Relaxed point defects in In2C3N6 (P6322)

Each is one defect in a periodic cell, named by the atoms that it adds and removes. Nearby atoms may have rearranged, and its site needn't be the most stable one. Unless it was free, the lattice is the bulk crystal's, which may come from another functional.

One N vacancy (C18In12N35, charge +1), loosely relaxed in r2SCAN:
65
Lattice="0 0 9.6314 9.1235 5.2674 0 0 10.5349 0" pbc="T T T"
C 5.13 12.178 0.022
C 7.725 10.551 0.449
N 4.913 9.102 1.096
N 1.74 3.921 1.152
N 4.869 4.936 1.167
N 2.399 7.061 1.151
N 8.467 7.069 1.181
N 1.852 10.227 1.178
N 5.396 12.314 1.213
N 7.912 14.332 1.174
In 6.068 3.526 2.433
In 3.048 5.295 2.392
In 3.059 8.789 2.38
In 6.081 10.567 2.354
In 9.112 15.766 2.38
In 0.101 3.427 2.477
N 7.35 9.182 3.48
N 0.674 1.694 3.644
N 4.228 3.832 3.63
N 7.277 4.943 3.625
N 1.209 4.951 3.632
N 3.71 7.049 3.608
N 1.226 9.097 3.618
N 4.262 10.213 3.602
N 6.743 12.288 3.731
C 7.061 8.957 4.667
C 0.962 1.589 4.831
C 3.977 3.641 4.813
C 1.172 5.262 4.817
C 7.254 5.265 4.806
C 3.994 6.907 4.791
C 0.961 8.919 4.797
C 4.216 10.545 4.78
C 7.057 12.114 4.897
N 6.742 8.788 5.831
N 1.213 1.433 6.013
N 3.694 3.505 5.997
N 1.201 5.572 6
N 7.295 5.588 5.986
N 4.249 6.712 5.973
N 0.66 8.797 5.979
N 4.232 10.874 5.959
N 7.338 11.885 6.082
In 3.044 1.761 7.227
In 3.061 5.264 7.218
In 6.096 7.016 7.17
In 0.055 7.062 7.18
In 6.036 10.521 7.194
In 9.121 15.798 7.237
N 4.887 5.613 8.445
N 7.931 6.716 8.448
N 5.443 8.778 8.358
N 1.868 10.836 8.438
N 8.462 13.997 8.441
N 2.386 3.496 8.462
N 1.782 6.65 8.451
N 4.901 11.984 8.469
N 7.812 10.746 8.923
C 5.157 8.913 9.547
C 2.039 3.668 9.618
C 4.912 5.275 9.622
C 2.069 6.893 9.62
C 8.188 6.927 9.626
C 1.891 10.533 9.624
C 8.173 14.132 9.626

One N vacancy (C18In12N35, charge -1), loosely relaxed in r2SCAN:
65
Lattice="0 0 9.6314 9.1235 5.2674 0 0 10.5349 0" pbc="T T T"
C 2.185 3.606 0.007
C 4.931 5.363 0.005
C 8.203 14.146 0.029
C 8.411 10.168 0.413
N 8.53 7.055 1.116
N 4.77 8.891 1.095
N 1.817 10.214 1.141
N 5.235 12.683 1.071
N 1.958 3.792 1.196
N 4.92 5.157 1.21
N 2.27 7.042 1.164
N 7.928 14.373 1.199
In 0.026 3.553 2.306
In 6.138 10.636 2.339
In 0.007 0.053 2.395
In 6.073 3.617 2.431
In 3.036 5.326 2.398
In 3.005 8.814 2.384
N 4.061 10.321 3.549
N 0.771 1.787 3.575
N 4.232 3.935 3.638
N 1.146 5.014 3.587
N 7.245 5.149 3.558
N 3.616 7.089 3.639
N 7.436 8.834 3.618
N 1.139 9.095 3.621
N 6.741 12.72 3.999
C 4.056 10.537 4.745
C 0.986 1.619 4.767
C 3.958 3.671 4.799
C 1.129 5.267 4.786
C 7.235 5.339 4.766
C 3.941 6.906 4.804
C 7.159 8.752 4.796
C 0.88 8.867 4.794
C 7.007 12.361 5.113
N 1.185 1.406 5.961
N 3.659 3.473 5.969
N 1.179 5.529 5.983
N 7.257 5.525 5.976
N 4.241 6.657 5.963
N 0.6 8.693 5.975
N 6.777 8.724 5.978
N 4.13 10.776 5.952
N 7.27 11.897 6.254
In 5.929 10.44 7.146
In 3.061 5.23 7.205
In 6.099 7.006 7.175
In 3.041 12.243 7.187
In 9.118 15.739 7.173
In 0 6.951 7.273
N 2.418 3.468 8.446
N 4.905 5.569 8.427
N 7.928 6.634 8.416
N 1.863 6.69 8.408
N 5.428 8.723 8.378
N 1.832 10.814 8.403
N 4.869 11.933 8.399
N 8.516 13.981 8.488
N 8.287 10.704 9.003
C 5.064 12.364 9.549
C 2.059 6.888 9.604
C 8.216 6.873 9.579
C 5.051 8.779 9.558
C 1.855 10.513 9.588

One C vacancy (C17In12N36, charge -2), loosely relaxed in r2SCAN:
65
Lattice="0 0 9.6314 9.1235 5.2674 0 0 10.5349 0" pbc="T T T"
C 4.927 5.296 0.011
C 2.096 6.919 0.017
C 8.177 6.957 0.014
C 5.082 8.942 0.025
C 7.953 10.5 0.03
C 8.074 14.111 0.007
C 2.131 3.72 0.052
C 5.148 12.193 0.063
N 1.86 3.908 1.235
N 4.912 4.981 1.192
N 8.56 7.036 1.178
N 2.411 7.091 1.183
N 4.797 9.148 1.195
N 7.911 10.196 1.215
N 7.93 14.307 1.206
N 5.403 12.335 1.258
In 2.746 9 2.35
In 0.268 10.477 2.332
In 0.026 3.496 2.444
In 6.142 3.555 2.447
In 3.058 5.378 2.445
In 6.028 10.528 2.438
N 7.388 4.981 3.617
N 3.758 7.125 3.625
N 0.688 1.82 3.676
N 4.291 3.912 3.656
N 1.215 4.963 3.666
N 1.021 8.334 3.738
N 7.292 9.122 3.664
N 4.191 10.217 3.666
N 6.675 12.301 3.683
C 4.004 3.703 4.828
C 1.156 5.266 4.849
C 7.274 5.305 4.79
C 3.996 6.957 4.808
C 7.02 8.927 4.841
C 4.202 10.561 4.841
C 0.936 1.693 4.872
C 0.876 8.535 4.919
C 6.998 12.157 4.853
N 3.683 3.555 6
N 1.157 5.556 6.039
N 7.224 5.613 5.978
N 4.217 6.76 6.007
N 6.718 8.792 6.019
N 4.271 10.91 6.014
N 7.28 11.953 6.025
N 1.154 1.473 6.056
N 0.687 8.717 6.138
In 3.033 1.808 7.224
In 9.049 5.228 7.217
In 3.032 5.323 7.227
In 6.063 7.049 7.234
In 6.055 10.542 7.273
In 9.094 12.29 7.28
N 1.924 10.706 8.425
N 8.262 13.986 8.437
N 2.437 3.58 8.51
N 4.883 5.611 8.458
N 1.808 6.699 8.479
N 7.877 6.778 8.472
N 5.398 8.785 8.477
N 7.937 10.798 8.473
N 4.91 12 8.513
N 2.421 9.956 9.172

One C vacancy (C17In12N36, charge -1, atomic moments summing to 0.7 μB), relaxed in r2SCAN:
65
Lattice="0 0 9.6314 9.1235 5.2674 0 0 10.5349 0" pbc="T T T"
C 2.121 3.681 0.034
C 4.929 5.292 0.004
C 2.089 6.908 0.021
C 8.233 6.906 0.006
C 7.936 10.515 0.043
C 5.07 8.955 0.051
C 5.128 12.195 0.051
N 1.875 3.888 1.214
N 4.931 4.982 1.187
N 8.628 7.021 1.16
N 2.42 7.082 1.184
N 4.771 9.17 1.218
N 7.901 10.177 1.219
N 5.434 12.337 1.228
N 7.955 14.316 1.176
In 0.321 10.456 2.325
In 6.175 3.567 2.437
In 3.085 5.364 2.442
In 2.788 8.926 2.425
In 6.031 10.533 2.45
In 0.029 3.508 2.45
N 7.461 4.989 3.579
N 3.777 7.121 3.623
N 0.705 1.837 3.715
N 4.337 3.937 3.671
N 1.242 4.946 3.656
N 7.294 9.117 3.678
N 4.187 10.233 3.691
N 6.681 12.306 3.675
N 1.057 8.281 3.755
C 7.311 5.337 4.741
C 4.027 3.711 4.833
C 1.167 5.274 4.833
C 4 6.956 4.812
C 0.942 1.706 4.903
C 0.885 8.54 4.92
C 7.012 8.933 4.855
C 4.177 10.559 4.867
C 6.991 12.16 4.851
N 7.221 5.662 5.923
N 3.682 3.549 5.998
N 1.155 5.583 6.018
N 4.206 6.754 6.01
N 6.699 8.805 6.032
N 4.218 10.884 6.05
N 7.262 11.959 6.027
N 1.156 1.49 6.098
N 0.661 8.754 6.128
In 3.037 1.817 7.219
In 9.005 5.242 7.164
In 3.017 5.314 7.224
In 6.045 7.054 7.238
In 6.044 10.548 7.279
In 9.088 12.302 7.274
N 1.863 10.704 8.443
N 8.278 14.04 8.401
N 2.388 3.531 8.479
N 4.868 5.605 8.451
N 1.79 6.679 8.487
N 7.887 6.72 8.473
N 5.397 8.792 8.509
N 7.906 10.85 8.497
N 4.851 11.998 8.505
N 2.279 9.91 9.19
C 8.094 14.153 9.607

One In vacancy (C18In11N36, charge -3), loosely relaxed in r2SCAN:
65
Lattice="0 0 9.6314 9.1235 5.2674 0 0 10.5349 0" pbc="T T T"
C 5.214 8.866 0.063
C 7.965 10.616 0.059
C 5.072 12.123 0.065
N 1.786 3.904 1.114
N 4.844 4.865 1.116
N 2.482 7.035 1.117
N 2.211 10.331 1.146
N 8.188 7.288 1.153
N 7.946 10.342 1.25
N 7.837 13.984 1.153
N 4.982 9.009 1.254
N 5.312 12.249 1.256
In 6.138 3.547 2.404
In 3.043 5.271 2.371
In 9.122 8.712 2.404
In 2.985 8.808 2.408
In 6.078 10.534 2.436
N 4.137 3.747 3.562
N 1.173 5.075 3.561
N 3.807 6.976 3.564
N 0.932 2.02 3.664
N 6.905 5.066 3.663
N 1.285 8.72 3.664
N 7.337 9.172 3.697
N 4.272 10.133 3.695
N 6.636 12.298 3.699
C 1.041 1.766 4.831
C 3.908 3.599 4.753
C 1.164 5.349 4.752
C 7.075 5.288 4.829
C 4.051 6.853 4.755
C 1.01 8.753 4.831
C 7.043 8.961 4.863
C 4.241 10.494 4.861
C 6.968 12.15 4.865
N 1.189 1.45 6.027
N 3.672 3.487 5.953
N 1.191 5.612 5.951
N 7.279 5.575 6.024
N 4.267 6.705 5.955
N 0.66 8.783 6.026
N 6.715 8.806 6.032
N 4.276 10.858 6.029
N 7.269 11.944 6.033
In 3.049 5.271 7.146
In 6.14 6.99 7.222
In 0.004 7.098 7.224
In 2.991 12.257 7.223
In 9.12 15.798 7.223
In 6.082 10.535 7.306
N 2.419 3.541 8.413
N 4.857 5.587 8.412
N 1.86 6.676 8.411
N 7.937 6.717 8.421
N 1.85 10.843 8.414
N 8.468 14.05 8.424
N 5.455 8.759 8.495
N 7.948 10.877 8.49
N 4.859 11.972 8.496
C 2.085 3.694 9.58
C 4.883 5.226 9.581
C 2.156 6.884 9.58
C 8.083 7.033 9.618
C 2.049 10.555 9.61
C 8.116 14.019 9.618

One In vacancy (C18In11N36, charge -2, atomic moments summing to 0.7 μB), relaxed in r2SCAN:
65
Lattice="0 0 9.6314 9.1235 5.2674 0 0 10.5349 0" pbc="T T T"
C 8.097 7.009 0.005
C 5.219 8.851 0.052
C 7.967 10.597 0.052
C 5.072 12.121 0.052
N 1.778 3.887 1.123
N 4.858 4.875 1.12
N 2.472 7.044 1.124
N 7.83 14.016 1.144
N 8.202 7.262 1.174
N 4.978 9.005 1.239
N 2.219 10.329 1.155
N 7.942 10.305 1.238
N 5.325 12.252 1.24
In 0.002 3.47 2.418
In 6.122 3.536 2.404
In 3.037 5.263 2.364
In 3.011 8.802 2.398
In 6.082 10.539 2.451
N 4.152 3.758 3.57
N 1.165 5.079 3.574
N 3.79 6.993 3.575
N 1.28 8.717 3.646
N 0.918 2.024 3.667
N 6.922 5.054 3.663
N 7.334 9.157 3.693
N 4.256 10.137 3.687
N 6.652 12.312 3.692
C 1.032 1.76 4.831
C 3.914 3.604 4.759
C 7.087 5.28 4.828
C 1.154 5.365 4.761
C 4.051 6.869 4.762
C 1 8.764 4.812
C 7.048 8.944 4.861
C 4.224 10.494 4.855
C 6.98 12.165 4.859
N 1.189 1.442 6.026
N 3.664 3.49 5.956
N 1.187 5.643 5.957
N 7.278 5.569 6.027
N 4.277 6.713 5.958
N 0.661 8.788 6.009
N 6.728 8.788 6.032
N 4.259 10.855 6.024
N 7.275 11.959 6.03
In 0 0 7.222
In 2.989 1.731 7.217
In 3.043 5.268 7.16
In 6.133 6.99 7.217
In 9.113 12.349 7.234
In 6.085 10.535 7.283
N 2.409 3.53 8.42
N 4.875 5.587 8.412
N 1.854 6.697 8.416
N 7.946 6.713 8.436
N 1.844 10.848 8.427
N 8.468 14.055 8.415
N 5.475 8.739 8.488
N 7.947 10.876 8.488
N 4.848 11.959 8.487
C 2.076 3.68 9.588
C 4.9 5.231 9.583
C 2.147 6.9 9.587
C 2.042 10.556 9.621
C 8.112 14.037 9.611

One interstitial N atom (C18In12N37, charge +1), loosely relaxed in r2SCAN:
67
Lattice="0 0 9.6314 9.1235 5.2674 0 0 10.5349 0" pbc="T T T"
C 1.867 10.565 0.034
C 8.186 14.103 0.019
C 8.148 6.881 0.053
C 5.216 8.942 0.119
C 5.142 12.151 0.107
N 7.676 10.501 0.232
N 1.687 3.913 1.112
N 2.384 7.058 1.127
N 4.855 4.929 1.158
N 8.404 7.058 1.236
N 1.832 10.243 1.214
N 7.892 14.341 1.186
N 4.894 9.11 1.281
N 5.401 12.308 1.296
N 7.775 10.228 1.425
In 3.011 5.278 2.354
In 9.08 5.261 2.414
In 2.991 8.76 2.406
In 6.053 3.549 2.451
In 9.108 8.725 2.518
In 5.946 10.605 2.626
N 4.176 3.815 3.603
N 1.156 4.986 3.556
N 3.679 7.022 3.607
N 1.148 9.044 3.595
N 0.625 1.724 3.674
N 7.248 4.944 3.652
N 7.252 9.104 3.741
N 4.091 10.22 3.719
N 6.605 12.337 3.911
C 1.233 5.396 4.706
C 3.949 3.628 4.792
C 7.237 5.267 4.836
C 4.026 6.9 4.777
C 0.922 8.945 4.787
C 0.911 1.641 4.865
C 6.979 8.923 4.914
C 4.065 10.532 4.899
C 6.956 12.156 5.063
N 1.403 5.837 5.827
N 4.329 6.723 5.949
N 3.703 3.492 5.984
N 7.293 5.596 6.011
N 0.654 8.874 5.98
N 1.162 1.509 6.051
N 6.669 8.806 6.095
N 4.103 10.845 6.082
N 7.279 11.92 6.239
In 0.143 7.104 7.096
In 3.103 5.297 7.174
In 3 1.818 7.282
In 9.116 5.278 7.27
In 6.118 7.02 7.255
In 5.898 10.513 7.258
N 8.883 9.967 7.775
N 4.903 5.63 8.446
N 1.874 6.744 8.386
N 2.498 3.575 8.463
N 7.907 6.651 8.507
N 1.841 10.886 8.484
N 8.51 13.944 8.478
N 5.603 8.811 8.59
N 4.879 11.962 8.556
C 8.488 10.012 8.881
C 2.078 3.7 9.605
C 4.914 5.282 9.62
C 2.11 6.932 9.574

One interstitial N atom (C18In12N37, charge +3), relaxed in r2SCAN:
67
Lattice="0 0 9.6314 9.1235 5.2674 0 0 10.5349 0" pbc="T T T"
C 8.189 6.897 0.013
C 1.887 10.544 0.012
C 7.92 10.579 0.022
C 4.891 5.271 0.08
C 5.179 8.989 0.103
C 4.546 12.14 0.313
N 1.867 3.964 0.983
N 2.439 7.272 1.041
N 8.538 7.055 1.179
N 7.966 10.243 1.198
N 1.959 10.347 1.214
N 8.018 14.366 1.163
N 4.884 4.976 1.286
N 4.941 9.279 1.28
N 4.692 12.663 1.498
In 2.96 5.545 2.2
In 0.083 0.052 2.405
N 3.75 2.167 2.412
In 0.128 3.496 2.35
In 6.312 14.174 2.407
In 3.092 8.899 2.466
In 6.279 10.326 2.614
N 4.2 2.992 3.33
N 1.382 4.911 3.531
N 6.761 12.276 3.522
N 0.813 1.792 3.598
N 7.324 5.033 3.645
N 3.733 7.046 3.611
N 1.255 9.138 3.627
N 7.513 9.015 3.769
N 4.367 10.173 3.832
C 3.668 3.143 4.509
C 1.248 5.265 4.706
C 7.014 12.133 4.729
C 0.951 1.63 4.799
C 7.227 5.292 4.844
C 4 6.839 4.787
C 0.941 8.915 4.792
C 7.148 8.827 4.924
C 4.275 10.55 4.986
N 3.488 3.424 5.637
N 1.17 5.573 5.881
N 7.238 11.927 5.91
N 1.094 1.419 5.998
N 7.197 5.548 6.032
N 4.257 6.593 5.965
N 0.586 8.756 5.95
N 6.732 8.702 6.068
N 4.271 10.936 6.161
In 2.853 1.649 7.223
In 9.04 5.22 7.217
In 2.976 5.346 7.188
In 6.116 10.444 7.247
In 9.067 12.286 7.152
In 6.047 6.981 7.288
N 2.47 3.503 8.282
N 1.777 6.747 8.374
N 1.775 10.771 8.444
N 8.399 13.998 8.407
N 4.826 5.571 8.531
N 7.875 6.672 8.485
N 7.836 10.925 8.476
N 5.407 8.769 8.559
N 4.693 11.855 8.813
C 2.144 3.698 9.459
C 2.094 7.048 9.517
C 8.193 14.152 9.596

One interstitial N atom (C18In12N37, charge -1), loosely relaxed in r2SCAN:
67
Lattice="0 0 9.6314 9.1235 5.2674 0 0 10.5349 0" pbc="T T T"
C 1.859 10.529 0.002
C 8.197 14.186 0.002
N 4.915 9.04 1.103
N 7.931 10.192 1.107
N 1.855 3.812 1.176
N 4.9 4.94 1.151
N 2.398 7.027 1.172
N 8.516 7.014 1.163
N 1.84 10.169 1.171
N 5.475 12.328 1.156
N 7.95 14.383 1.183
In 3.052 5.26 2.391
In 3.091 8.786 2.402
In 9.12 8.783 2.372
In 0.041 10.54 2.436
In 6.101 10.542 2.361
In 6.105 14.047 2.393
N 4.305 10.222 3.522
N 4.326 3.941 3.648
N 1.197 4.94 3.613
N 7.3 4.934 3.637
N 3.692 7.007 3.622
N 7.29 9.063 3.576
N 6.837 12.318 3.576
N 0.489 1.793 3.685
N 1.234 9.082 3.652
N 3.36 11.523 3.737
C 3.95 10.926 4.715
C 4.003 3.714 4.806
C 1.155 5.283 4.787
C 7.24 5.256 4.815
C 3.971 6.891 4.805
C 0.957 8.915 4.831
C 7.055 8.875 4.762
C 7.068 12.202 4.77
C 0.825 1.675 4.855
N 1.117 1.51 6.031
N 3.643 3.553 5.963
N 1.178 5.626 5.962
N 7.244 5.571 5.999
N 4.219 6.729 5.993
N 0.645 8.788 6.01
N 6.788 8.75 5.95
N 4.162 10.873 5.986
N 7.268 12.024 5.966
In 5.983 10.538 7.082
In 3.013 5.283 7.212
In 9.106 5.28 7.228
In 6.072 7.047 7.188
In 3.046 12.279 7.186
In 9.081 12.295 7.207
N 2.397 3.504 8.44
N 4.867 5.608 8.429
N 5.405 8.786 8.351
N 7.877 10.831 8.375
N 4.894 12 8.435
N 8.471 14.045 8.449
N 1.788 6.695 8.455
N 7.876 6.698 8.455
N 1.813 10.891 8.466
C 5.142 8.891 9.547
C 2.111 3.63 9.622
C 4.915 5.271 9.604
C 2.077 6.887 9.63
C 8.178 6.883 9.626
C 7.935 10.51 9.553
C 5.171 12.191 9.607

One interstitial N atom (C18In12N37, charge -3), relaxed in r2SCAN:
67
Lattice="0 0 9.6314 9.1235 5.2674 0 0 10.5349 0" pbc="T T T"
C 2.017 3.603 0.034
C 2.021 6.954 0.04
C 8.197 6.986 0.036
C 5.126 8.807 0.039
C 8.032 10.475 0.036
C 1.974 10.57 0.038
N 4.736 4.611 1.043
N 5.793 12.334 1.043
N 7.707 14.659 1.041
N 1.78 3.771 1.224
N 2.295 7.061 1.229
N 8.449 7.102 1.229
N 4.889 8.996 1.226
N 7.995 10.193 1.228
N 1.918 10.272 1.225
In 3.109 5.25 2.306
In 6.051 10.601 2.304
In 9.072 15.746 2.305
In 6.08 3.513 2.381
In 3.035 8.776 2.444
In 9.118 8.779 2.536
N 3.724 7.02 3.606
N 1.169 9.055 3.605
N 4.208 10.259 3.601
N 0.613 1.705 3.686
N 4.259 3.897 3.688
N 1.251 4.943 3.683
N 7.321 4.892 3.689
N 7.245 9.141 3.684
N 6.647 12.275 3.689
C 3.982 6.898 4.802
C 0.944 8.897 4.803
C 4.194 10.535 4.799
C 6.99 12.106 4.849
C 0.958 1.573 4.86
C 3.951 3.69 4.852
C 1.198 5.304 4.858
C 7.305 5.262 4.853
C 6.964 8.91 4.86
N 1.278 1.396 6.028
N 3.611 3.537 6.017
N 7.349 5.633 6.018
N 1.198 5.665 6.028
N 4.21 6.736 5.988
N 6.656 8.725 6.03
N 0.701 8.782 5.992
N 4.229 10.807 5.987
N 7.302 11.883 6.012
In 3.032 5.309 7.323
In 6.03 6.859 7.318
In 0.048 10.519 7.324
In 6.055 10.5 7.322
In 3.216 12.32 7.317
In 9.014 12.415 7.32
N 2.289 3.493 8.478
N 4.815 5.516 8.476
N 1.775 6.785 8.487
N 7.973 6.81 8.478
N 5.402 8.676 8.488
N 8.003 10.757 8.478
N 1.957 10.869 8.486
N 4.99 11.943 8.472
N 8.454 14.141 8.475
N 6.082 3.513 9.039
C 5.147 4.642 9.44
C 5.573 12.67 9.438
C 7.529 14.292 9.437

One interstitial N atom (C18In12N37, charge +2, atomic moments summing to 0.7 μB), relaxed in r2SCAN:
67
Lattice="0 0 9.6314 9.1235 5.2674 0 0 10.5349 0" pbc="T T T"
C 4.898 5.272 0.023
C 8.187 6.9 0.012
C 1.887 10.545 0.006
C 7.918 10.584 0.038
C 5.175 8.96 0.099
C 4.654 12.193 0.294
N 1.814 3.964 0.985
N 2.436 7.202 1.054
N 4.896 4.993 1.226
N 8.516 7.054 1.184
N 1.909 10.287 1.199
N 7.929 10.254 1.217
N 7.983 14.354 1.172
N 4.924 9.236 1.273
N 4.782 12.579 1.51
In 2.982 5.446 2.218
In 0.058 0.036 2.408
N 3.715 2.148 2.408
In 0.08 3.506 2.371
In 6.248 3.607 2.408
In 3.073 8.855 2.441
In 6.206 10.402 2.589
N 4.173 3.106 3.313
N 1.342 4.915 3.536
N 0.732 1.783 3.615
N 7.296 5.005 3.641
N 3.723 7.009 3.589
N 1.243 9.121 3.629
N 6.784 12.282 3.582
N 7.452 9.057 3.754
N 4.34 10.131 3.825
C 3.763 3.202 4.523
C 1.224 5.273 4.709
C 0.946 1.633 4.807
C 7.233 5.286 4.835
C 4.002 6.835 4.768
C 0.942 8.912 4.8
C 7.02 12.141 4.787
C 7.116 8.862 4.917
C 4.263 10.508 4.98
N 3.545 3.436 5.669
N 1.162 5.596 5.883
N 4.26 6.623 5.95
N 1.15 1.432 5.999
N 7.237 5.569 6.02
N 0.601 8.765 5.964
N 7.229 11.951 5.976
N 6.731 8.73 6.071
N 4.265 10.886 6.155
In 2.99 5.316 7.146
In 2.937 1.697 7.221
In 9.085 5.249 7.22
In 9.08 12.291 7.174
In 6.058 6.99 7.268
In 6.099 10.467 7.29
N 2.435 3.521 8.288
N 1.801 6.731 8.368
N 1.814 10.82 8.446
N 8.442 14.022 8.425
N 4.841 5.552 8.466
N 7.891 6.681 8.478
N 7.864 10.915 8.488
N 5.426 8.748 8.556
N 4.745 11.894 8.778
C 2.104 3.708 9.462
C 2.105 7.004 9.522
C 8.194 14.16 9.609

One interstitial N atom (C18In12N37, charge -2, atomic moments summing to 0.8 μB), loosely relaxed in r2SCAN:
67
Lattice="0 0 9.6314 9.1235 5.2674 0 0 10.5349 0" pbc="T T T"
C 2.041 3.615 0.031
C 2.023 6.952 0.04
C 8.197 6.959 0.036
C 5.127 8.808 0.041
C 8.01 10.489 0.034
C 1.97 10.567 0.039
N 4.776 4.709 1.067
N 5.689 12.312 1.072
N 7.777 14.573 1.069
N 1.795 3.79 1.218
N 2.307 7.057 1.226
N 8.464 7.082 1.225
N 4.886 8.997 1.227
N 7.972 10.192 1.222
N 1.909 10.265 1.224
In 3.087 5.259 2.331
In 6.051 10.571 2.331
In 9.093 15.761 2.337
In 6.078 3.511 2.407
In 0 3.511 2.52
In 3.034 8.775 2.451
N 3.716 7.016 3.618
N 1.173 9.066 3.621
N 4.214 10.247 3.617
N 0.625 1.717 3.69
N 4.25 3.878 3.664
N 1.235 4.947 3.685
N 7.311 4.908 3.667
N 7.253 9.126 3.685
N 6.667 12.271 3.666
C 3.945 3.682 4.832
C 7.3 5.271 4.836
C 3.983 6.894 4.81
C 0.938 8.899 4.815
C 4.198 10.538 4.81
C 6.999 12.103 4.831
C 0.962 1.585 4.864
C 1.186 5.301 4.86
C 6.974 8.903 4.86
N 1.272 1.405 6.035
N 3.609 3.539 5.999
N 7.35 5.637 6.001
N 1.191 5.656 6.032
N 4.219 6.73 5.995
N 6.668 8.727 6.033
N 0.683 8.779 6.002
N 4.233 10.825 5.995
N 7.3 11.88 5.995
In 3.023 5.31 7.304
In 6.047 6.886 7.288
In 0.05 10.527 7.306
In 6.056 10.494 7.306
In 3.183 12.326 7.286
In 9.031 12.385 7.287
N 4.867 5.44 8.406
N 5.038 12.047 8.4
N 8.341 14.133 8.401
N 2.324 3.499 8.478
N 1.774 6.787 8.485
N 7.961 6.777 8.481
N 5.403 8.679 8.488
N 7.98 10.786 8.479
N 1.96 10.866 8.485
N 6.09 14.043 9.206
C 5.147 4.695 9.463
C 5.536 12.655 9.469
C 7.558 14.26 9.468

One interstitial C atom (C19In12N36, charge +4), loosely relaxed in r2SCAN:
67
Lattice="0 0 9.6314 9.1235 5.2674 0 0 10.5349 0" pbc="T T T"
C 8.188 6.879 0.025
C 4.908 5.267 0.079
C 5.226 9.009 0.171
C 4.533 11.968 0.348
N 1.974 3.86 1.103
N 2.477 7.161 1.059
N 8.17 10.178 1.112
N 8.541 7.01 1.196
N 1.917 10.281 1.159
N 8.009 14.278 1.157
N 4.908 4.935 1.277
N 5.008 9.288 1.368
N 4.584 12.405 1.538
In 3.03 5.477 2.28
In 3.05 8.821 2.341
In 0.225 3.418 2.386
In 6.262 3.619 2.358
In 0.057 10.526 2.401
In 6.536 10.331 2.455
C 4.097 12.281 2.794
N 4.108 2.937 3.434
N 3.886 11.08 3.408
N 6.74 12.221 3.489
N 0.824 1.724 3.616
N 1.415 4.888 3.578
N 7.317 4.939 3.643
N 3.782 7.125 3.616
N 1.335 9.162 3.632
N 7.53 9.034 3.795
C 3.816 3.144 4.674
C 1.254 5.261 4.742
C 3.992 11.026 4.698
C 6.954 12.101 4.712
C 0.97 1.628 4.825
C 7.215 5.276 4.823
C 4.008 6.922 4.807
C 0.972 8.925 4.782
C 7.092 8.882 4.932
N 3.591 3.465 5.785
N 1.153 5.589 5.911
N 0.551 8.773 5.918
N 4.15 10.919 5.868
N 7.141 11.947 5.905
N 1.111 1.472 6.032
N 7.197 5.607 5.993
N 4.233 6.665 5.986
N 6.617 8.77 6.056
In 9.063 12.305 7.118
In 9.009 5.231 7.2
In 2.974 5.379 7.2
In 2.801 1.734 7.337
In 6.048 7.003 7.289
In 6.087 10.482 7.282
N 2.438 3.572 8.349
N 1.761 6.777 8.384
N 1.767 10.72 8.391
N 7.891 10.9 8.417
N 8.36 13.999 8.381
N 4.822 5.608 8.545
N 7.873 6.688 8.49
N 5.425 8.802 8.623
N 4.631 11.772 8.804
C 2.096 7.003 9.532
C 2.182 3.69 9.55
C 1.859 10.486 9.59
C 8.051 10.529 9.573
C 8.167 14.114 9.577

One interstitial C atom (C19In12N36, charge +3, atomic moments summing to 0.6 μB), loosely relaxed in r2SCAN:
67
Lattice="0 0 9.6314 9.1235 5.2674 0 0 10.5349 0" pbc="T T T"
C 8.172 6.882 0.014
C 4.897 5.245 0.056
C 5.194 8.979 0.155
C 4.61 12.03 0.331
N 1.926 3.846 1.081
N 2.458 7.135 1.065
N 8.086 10.18 1.133
N 8.513 7.01 1.187
N 1.896 10.269 1.173
N 7.973 14.296 1.158
N 4.889 4.912 1.251
N 4.972 9.221 1.356
N 4.783 12.301 1.562
In 3.012 5.422 2.273
In 0.159 3.437 2.383
In 3.032 8.811 2.353
In 6.418 10.394 2.446
In 0.023 10.521 2.403
In 6.223 14.102 2.375
C 4.015 12.263 2.757
N 4.143 2.963 3.424
N 3.997 11.044 3.485
N 6.808 12.236 3.524
N 0.754 1.727 3.614
N 1.371 4.896 3.57
N 7.281 4.935 3.642
N 3.758 7.092 3.609
N 1.303 9.14 3.632
N 7.454 9.057 3.756
C 3.862 3.194 4.651
C 1.239 5.266 4.739
C 7.02 12.12 4.741
C 0.957 1.62 4.814
C 7.206 5.276 4.821
C 3.999 6.915 4.801
C 0.972 8.924 4.795
C 4.127 11.024 4.752
C 7.061 8.902 4.908
N 3.641 3.505 5.777
N 1.162 5.598 5.908
N 0.586 8.782 5.944
N 7.199 11.974 5.937
N 1.142 1.453 6.013
N 7.21 5.617 5.99
N 4.229 6.688 5.984
N 4.22 10.968 5.95
N 6.632 8.789 6.051
In 9.08 12.303 7.147
In 3 5.325 7.169
In 9.034 5.251 7.203
In 2.861 1.728 7.303
In 6.037 7.016 7.282
In 6.067 10.518 7.28
N 2.408 3.553 8.33
N 1.784 6.734 8.38
N 1.768 10.776 8.416
N 7.876 10.898 8.431
N 8.401 14.014 8.395
N 4.832 5.577 8.516
N 7.869 6.696 8.475
N 5.412 8.8 8.604
N 4.67 11.84 8.779
C 2.145 3.673 9.528
C 2.101 6.969 9.533
C 1.854 10.51 9.608
C 8.003 10.531 9.592
C 8.169 14.13 9.586
